Relaxed structures: GaAs/In0.125Al0.1875Ga0.6875As0.75P0.25 on AlP0.8125Sb0.1875(110)

Each layer is strained to the substrate's lattice, and an alloy is one quasirandom cell.

Bulk In0.125Al0.1875Ga0.6875As0.75P0.25, strained in its (110) plane (3 Al, 12 As, 11 Ga, 2 In and 4 P atoms), relaxed in r2SCAN+rVV10:
32
Lattice="7.9125 0 0 0 11.19 0 0 0 8.0469" pbc="T T T"
As 5.953 4.259 0.908
Al 0.014 0.063 0.988
As 1.953 4.174 1.018
Al 3.937 5.597 0.997
Al 0.012 5.651 1.044
As 1.862 9.689 1.004
As 6.055 9.716 1.014
In 3.95 11.174 0.986
P 0.082 1.314 3.021
Ga 1.912 2.782 3.041
As 3.964 6.971 3.03
P 7.903 6.956 3.042
Ga 1.917 8.336 3.047
Ga 5.995 8.355 3.039
As 3.874 1.402 3.117
In 5.996 2.835 3.065
Ga 0.018 0.055 5.043
As 1.941 4.209 5.02
Ga 3.982 5.574 5.049
Ga 7.882 5.629 5.002
As 1.956 9.774 5.036
As 5.958 9.799 5.026
Ga 3.943 11.164 5.044
P 5.965 4.288 5.11
As 3.966 1.494 6.938
P 7.907 1.405 7.027
Ga 1.909 2.808 7.018
Ga 6.008 2.843 6.969
As 0.008 6.965 7.027
As 3.951 6.996 7.038
Ga 1.956 8.376 7.017
Ga 5.96 8.386 7.024

A superlattice of the two layers (6 Al, 56 As, 54 Ga, 4 In and 8 P atoms), relaxed in r2SCAN:
128
Lattice="7.9125 0 0 0 11.19 0 0 0 32.1654" pbc="T T T"
Ga 7.905 0.067 0.913
Ga 3.961 0.036 1.001
As 1.969 4.183 0.976
As 5.94 4.182 0.994
Ga 3.957 5.591 0.98
Ga 7.909 5.601 1
As 1.97 9.83 0.982
As 5.939 9.819 0.981
As 3.954 1.412 3.009
As 7.912 1.405 2.97
Ga 1.974 2.82 2.996
Ga 5.936 2.816 3.005
As 0.001 7.005 2.994
As 3.953 7.005 2.978
Ga 1.973 8.425 2.985
Ga 5.937 8.419 2.985
Ga 3.955 0.021 5.005
Ga 7.912 0.019 4.988
As 1.977 4.211 5.002
As 5.934 4.213 5.002
Ga 0 5.622 5.003
Ga 3.954 5.625 4.997
As 1.978 9.799 5.003
As 5.932 9.798 5.001
As 3.956 1.413 7.005
As 7.911 1.408 7.004
Ga 1.976 2.823 7.01
Ga 5.935 2.823 7.007
As -0.001 7.004 7.013
As 3.955 7.004 7.013
Ga 1.976 8.414 7.012
Ga 5.934 8.414 7.013
Ga -0.001 0.023 9.022
Ga 3.956 0.022 9.005
As 1.976 4.205 9.025
As 5.936 4.208 9.015
Ga 0 5.621 9.022
Ga 3.955 5.617 9.024
As 1.978 9.803 9.019
As 5.933 9.802 9.022
As 3.957 1.404 11.005
As 7.911 1.4 11.045
Ga 1.977 2.813 11.032
Ga 5.935 2.814 11.016
As 0 7.014 11.027
As 3.955 7.004 11.037
Ga 1.98 8.421 11.033
Ga 5.932 8.421 11.038
Ga 3.959 0.029 13.013
As 1.972 4.206 13.036
As 5.941 4.206 13.01
Ga 0 5.609 13.018
Ga 3.956 5.614 13.047
As 1.981 9.807 13.048
Ga 7.91 0.021 13.07
As 5.932 9.795 13.062
As 3.956 1.475 14.964
Ga 5.962 2.833 15.019
As 0.01 6.952 15.043
Ga 1.958 8.38 15.025
As 0.003 1.381 15.113
Ga 1.953 2.839 15.058
As 3.948 6.99 15.068
Ga 5.957 8.371 15.053
As 5.948 4.271 16.987
As 1.96 4.18 17.113
Al 3.936 5.604 17.088
Al 0.017 5.651 17.121
As 1.87 9.643 17.098
As 6.05 9.681 17.108
In 3.946 11.145 17.06
Al 0.021 0.001 17.158
P 0.084 1.305 19.142
Ga 1.919 2.769 19.128
In 5.995 2.828 19.139
As 3.967 6.95 19.133
P 7.903 6.934 19.134
Ga 1.922 8.306 19.145
Ga 5.993 8.328 19.135
As 3.878 1.385 19.19
As 1.944 4.187 21.113
Ga 3.986 5.549 21.145
Ga 7.883 5.609 21.096
As 1.96 9.759 21.125
As 5.962 9.782 21.115
Ga 3.947 11.152 21.131
Ga 0.02 0.04 21.15
P 5.967 4.263 21.202
As 3.967 1.469 23.039
P 7.907 1.387 23.128
Ga 1.91 2.784 23.11
Ga 6.007 2.823 23.069
As 0.01 6.95 23.119
As 3.953 6.98 23.128
Ga 1.96 8.363 23.107
Ga 5.961 8.371 23.113
Al 0.015 0.046 25.126
As 1.956 4.159 25.149
As 5.952 4.24 25.055
Al 3.939 5.579 25.128
As 1.863 9.674 25.143
As 6.057 9.7 25.148
Al 0.013 5.63 25.18
In 3.952 11.163 25.151
P 0.083 1.309 27.144
Ga 1.912 2.778 27.175
In 5.995 2.83 27.224
P 7.903 6.927 27.181
As 3.964 6.953 27.157
Ga 1.915 8.311 27.177
Ga 5.997 8.33 27.164
As 3.872 1.396 27.288
As 5.96 9.788 29.136
Ga 0.019 0.042 29.151
As 1.944 4.195 29.161
Ga 3.98 5.563 29.178
Ga 7.882 5.628 29.166
As 1.952 9.749 29.164
Ga 3.938 11.14 29.209
P 5.959 4.277 29.281
P 7.902 1.409 31.107
Ga 1.927 2.767 31.142
Ga 5.983 2.813 31.135
As 3.965 1.411 31.16
As 3.956 6.996 31.155
As 7.908 7.005 31.175
Ga 1.973 8.397 31.179
Ga 5.935 8.416 31.154
